Relaxed structures from a DFT study of interstitial H in AlN (P63mc)

They can include metastable forms, forms that only their symmetry keeps from distorting, and reference structures, such as a clean host or a free molecule. Many lattices were held, and may come from another functional. Learned potentials proposed many of the starting structures, and made any amorphous part.

A supercell with the defect (36 Al, 1 H and 36 N atoms, charge +1), relaxed in r2SCAN:
73
Lattice="-7.7678 -2.6908 -4.9789 7.7678 2.6908 -4.9789 4.6607 -8.0725 4.9789" pbc="T T T"
N -1.574 -0.9 -8.055
N 1.513 -0.886 -8.074
Al -0.023 -1.794 -7.468
Al -3.11 -1.742 -7.389
Al 4.661 -0.897 -5.811
N 1.562 -4.486 -5.575
N 4.663 -4.478 -5.568
N 0.006 -1.789 -5.572
N 3.08 -1.81 -5.633
N 4.66 0.928 -5.635
N -1.551 -4.485 -5.496
N -3.108 -1.79 -5.493
Al 1.555 -6.279 -4.983
Al 4.657 -6.275 -4.983
Al 0.027 -3.576 -4.982
Al 3.114 -3.585 -4.98
Al -1.531 -0.877 -4.981
Al 1.563 -0.894 -4.978
Al 6.208 1.792 -4.98
Al -3.108 -3.587 -4.922
H 4.655 -0.888 -3.835
N -4.666 -6.315 -3.095
N -1.547 -6.314 -3.096
N 1.552 -6.276 -3.084
N 4.657 -6.272 -3.085
N 7.736 -6.258 -3.095
N 0.035 -3.575 -3.095
N 3.114 -3.572 -3.076
N 6.213 -3.568 -3.076
N -1.525 -0.873 -3.095
N 1.569 -0.903 -3.074
N 7.759 -0.903 -3.073
N -3.108 -3.588 -2.922
N 4.661 -0.895 -2.824
Al -4.769 -4.546 -2.568
Al -1.447 -4.546 -2.567
Al -3.108 -1.671 -2.569
Al -3.104 -7.187 -2.487
Al 0.01 -7.187 -2.493
Al 3.107 -7.167 -2.498
Al 6.199 -7.169 -2.487
Al 1.57 -4.489 -2.491
Al 4.663 -4.482 -2.495
Al 7.761 -4.474 -2.491
Al 0.005 -1.789 -2.491
Al 9.317 -1.814 -2.492
Al 3.064 -1.82 -2.411
Al 6.257 -1.817 -2.413
N -1.526 -4.499 -0.655
N -1.56 -9.864 -0.599
N -0.005 -7.171 -0.596
N 3.109 -7.17 -0.601
N 6.22 -7.179 -0.589
N 1.547 -4.486 -0.594
N 4.662 -4.488 -0.6
N 7.772 -4.491 -0.595
N 10.875 -4.487 -0.589
N -0.011 -1.798 -0.594
N 3.103 -1.795 -0.515
Al -0.026 -8.953 -0.002
Al -1.557 -6.272 -0.001
Al 1.553 -6.282 -0.007
Al 4.662 -6.28 -0.006
Al 7.771 -6.285 -0.001
Al -0.005 -3.587 -0.001
Al 3.105 -3.617 -0.003
Al 6.218 -3.616 -0.003
Al 1.525 -0.884 -0.003
N 1.553 -6.289 1.895
N 4.669 -6.278 1.894
N 7.782 -6.29 1.903
Al 3.119 -7.159 2.492
Al 6.216 -7.176 2.484

A supercell with the defect (36 Al, 1 H and 36 N atoms, charge +1), relaxed in HSE06:
73
Lattice="-7.7678 -2.6908 -4.9789 7.7678 2.6908 -4.9789 4.6607 -8.0725 4.9789" pbc="T T T"
N -1.574 -0.9 -8.054
N 1.513 -0.885 -8.074
Al -0.023 -1.794 -7.468
Al -3.11 -1.742 -7.387
Al 4.661 -0.897 -5.813
N 1.562 -4.486 -5.575
N 4.663 -4.477 -5.568
N 0.006 -1.789 -5.572
N 3.081 -1.809 -5.634
N 4.66 0.927 -5.635
N -1.55 -4.485 -5.494
N -3.108 -1.789 -5.491
Al 1.555 -6.279 -4.983
Al 4.657 -6.275 -4.983
Al 0.028 -3.576 -4.982
Al 3.114 -3.584 -4.981
Al -1.53 -0.876 -4.982
Al 1.563 -0.894 -4.979
Al 6.208 1.792 -4.981
Al -3.108 -3.587 -4.923
H 4.654 -0.888 -3.83
N -4.666 -6.315 -3.095
N -1.546 -6.314 -3.096
N 1.552 -6.276 -3.084
N 4.658 -6.272 -3.085
N 7.735 -6.258 -3.095
N 0.036 -3.575 -3.095
N 3.114 -3.572 -3.076
N 6.213 -3.567 -3.076
N -1.525 -0.872 -3.095
N 1.569 -0.904 -3.074
N 7.759 -0.903 -3.073
N -3.108 -3.588 -2.922
N 4.661 -0.895 -2.822
Al -4.77 -4.546 -2.569
Al -1.447 -4.546 -2.569
Al -3.108 -1.67 -2.57
Al -3.104 -7.187 -2.487
Al 0.01 -7.187 -2.493
Al 3.107 -7.167 -2.499
Al 6.199 -7.169 -2.487
Al 1.571 -4.49 -2.492
Al 4.664 -4.482 -2.496
Al 7.761 -4.474 -2.492
Al 0.005 -1.789 -2.491
Al 9.317 -1.815 -2.493
Al 3.064 -1.82 -2.41
Al 6.257 -1.817 -2.411
N -1.527 -4.498 -0.655
N -1.56 -9.864 -0.599
N -0.005 -7.17 -0.596
N 3.109 -7.17 -0.601
N 6.22 -7.179 -0.588
N 1.547 -4.486 -0.594
N 4.662 -4.487 -0.6
N 7.772 -4.491 -0.595
N 10.875 -4.487 -0.589
N -0.012 -1.798 -0.593
N 3.102 -1.795 -0.513
Al -0.027 -8.953 -0.003
Al -1.556 -6.271 -0.002
Al 1.553 -6.282 -0.007
Al 4.662 -6.279 -0.006
Al 7.771 -6.285 -0.002
Al -0.005 -3.588 -0.001
Al 3.105 -3.617 -0.003
Al 6.218 -3.616 -0.003
Al 1.524 -0.884 -0.004
N 1.553 -6.289 1.895
N 4.669 -6.278 1.894
N 7.782 -6.291 1.903
Al 3.119 -7.159 2.492
Al 6.216 -7.176 2.484

A supercell with the defect (36 Al, 1 H and 36 N atoms, charge +1), relaxed in PBEsol:
73
Lattice="-7.7678 -2.6908 -4.9789 7.7678 2.6908 -4.9789 4.6607 -8.0725 4.9789" pbc="T T T"
N -1.574 -0.9 -8.054
N 1.512 -0.883 -8.074
Al -0.023 -1.794 -7.468
Al -3.11 -1.742 -7.387
Al 4.661 -0.897 -5.811
N 1.562 -4.486 -5.575
N 4.663 -4.478 -5.567
N 0.007 -1.789 -5.573
N 3.079 -1.811 -5.632
N 4.66 0.93 -5.633
N -1.551 -4.484 -5.492
N -3.108 -1.79 -5.489
Al 1.555 -6.279 -4.984
Al 4.657 -6.275 -4.983
Al 0.029 -3.575 -4.983
Al 3.114 -3.585 -4.98
Al -1.53 -0.876 -4.983
Al 1.563 -0.894 -4.977
Al 6.208 1.792 -4.98
Al -3.108 -3.587 -4.918
H 4.653 -0.887 -3.849
N -4.665 -6.318 -3.095
N -1.548 -6.316 -3.096
N 1.551 -6.276 -3.084
N 4.657 -6.272 -3.085
N 7.732 -6.257 -3.095
N 0.037 -3.573 -3.095
N 3.114 -3.572 -3.075
N 6.213 -3.567 -3.076
N -1.523 -0.872 -3.095
N 1.569 -0.903 -3.073
N 7.76 -0.903 -3.072
N -3.108 -3.588 -2.92
N 4.661 -0.895 -2.825
Al -4.771 -4.547 -2.571
Al -1.446 -4.546 -2.571
Al -3.109 -1.669 -2.572
Al -3.104 -7.187 -2.486
Al 0.01 -7.187 -2.493
Al 3.107 -7.167 -2.5
Al 6.198 -7.169 -2.485
Al 1.571 -4.49 -2.492
Al 4.664 -4.483 -2.497
Al 7.761 -4.474 -2.492
Al 0.005 -1.789 -2.49
Al 9.317 -1.815 -2.493
Al 3.065 -1.82 -2.41
Al 6.257 -1.816 -2.412
N -1.524 -4.499 -0.653
N -1.56 -9.864 -0.6
N -0.005 -7.17 -0.596
N 3.108 -7.169 -0.602
N 6.22 -7.178 -0.587
N 1.547 -4.486 -0.594
N 4.662 -4.488 -0.601
N 7.772 -4.491 -0.595
N 10.875 -4.487 -0.588
N -0.012 -1.799 -0.592
N 3.103 -1.795 -0.511
Al -0.027 -8.953 -0.004
Al -1.556 -6.271 -0.001
Al 1.553 -6.282 -0.007
Al 4.662 -6.279 -0.006
Al 7.771 -6.284 -0.001
Al -0.004 -3.588 0
Al 3.106 -3.618 -0.004
Al 6.217 -3.616 -0.005
Al 1.524 -0.883 -0.005
N 1.553 -6.291 1.895
N 4.669 -6.278 1.894
N 7.781 -6.291 1.903
Al 3.119 -7.158 2.492
Al 6.215 -7.176 2.483

A supercell with the defect (36 Al, 1 H and 36 N atoms, charge +1), relaxed in RPBE:
73
Lattice="-7.7678 -2.6908 -4.9789 7.7678 2.6908 -4.9789 4.6607 -8.0725 4.9789" pbc="T T T"
N -1.574 -0.9 -8.054
N 1.512 -0.883 -8.074
Al -0.023 -1.794 -7.468
Al -3.11 -1.742 -7.389
Al 4.661 -0.897 -5.803
N 1.562 -4.486 -5.575
N 4.663 -4.478 -5.567
N 0.006 -1.789 -5.572
N 3.079 -1.811 -5.627
N 4.66 0.93 -5.629
N -1.552 -4.484 -5.494
N -3.108 -1.791 -5.491
Al 1.555 -6.279 -4.984
Al 4.657 -6.275 -4.983
Al 0.028 -3.576 -4.984
Al 3.113 -3.586 -4.98
Al -1.53 -0.876 -4.983
Al 1.562 -0.894 -4.977
Al 6.208 1.793 -4.98
Al -3.108 -3.587 -4.917
H 4.652 -0.888 -3.849
N -4.665 -6.317 -3.095
N -1.548 -6.316 -3.096
N 1.551 -6.276 -3.084
N 4.657 -6.272 -3.085
N 7.733 -6.258 -3.095
N 0.037 -3.573 -3.095
N 3.114 -3.572 -3.076
N 6.213 -3.567 -3.076
N -1.523 -0.872 -3.095
N 1.569 -0.903 -3.073
N 7.76 -0.902 -3.072
N -3.108 -3.588 -2.924
N 4.661 -0.895 -2.832
Al -4.77 -4.546 -2.569
Al -1.446 -4.546 -2.569
Al -3.108 -1.67 -2.57
Al -3.104 -7.187 -2.486
Al 0.01 -7.187 -2.493
Al 3.107 -7.167 -2.5
Al 6.198 -7.169 -2.486
Al 1.571 -4.49 -2.492
Al 4.664 -4.483 -2.497
Al 7.761 -4.474 -2.492
Al 0.006 -1.789 -2.49
Al 9.317 -1.815 -2.493
Al 3.064 -1.82 -2.411
Al 6.257 -1.817 -2.414
N -1.56 -9.864 -0.6
N -0.004 -7.17 -0.596
N 3.108 -7.169 -0.602
N 6.219 -7.178 -0.587
N -1.524 -4.499 -0.649
N 1.547 -4.486 -0.594
N 4.662 -4.488 -0.601
N 7.772 -4.49 -0.595
N 10.876 -4.487 -0.588
N -0.011 -1.799 -0.592
N 3.104 -1.794 -0.513
Al -0.027 -8.953 -0.004
Al -1.556 -6.272 -0.001
Al 1.553 -6.282 -0.008
Al 4.662 -6.279 -0.007
Al 7.77 -6.284 -0.001
Al -0.003 -3.587 0
Al 3.106 -3.617 -0.004
Al 6.217 -3.616 -0.005
Al 1.525 -0.884 -0.005
N 1.553 -6.29 1.895
N 4.668 -6.278 1.894
N 7.781 -6.291 1.903
Al 3.118 -7.158 2.492
Al 6.215 -7.176 2.483
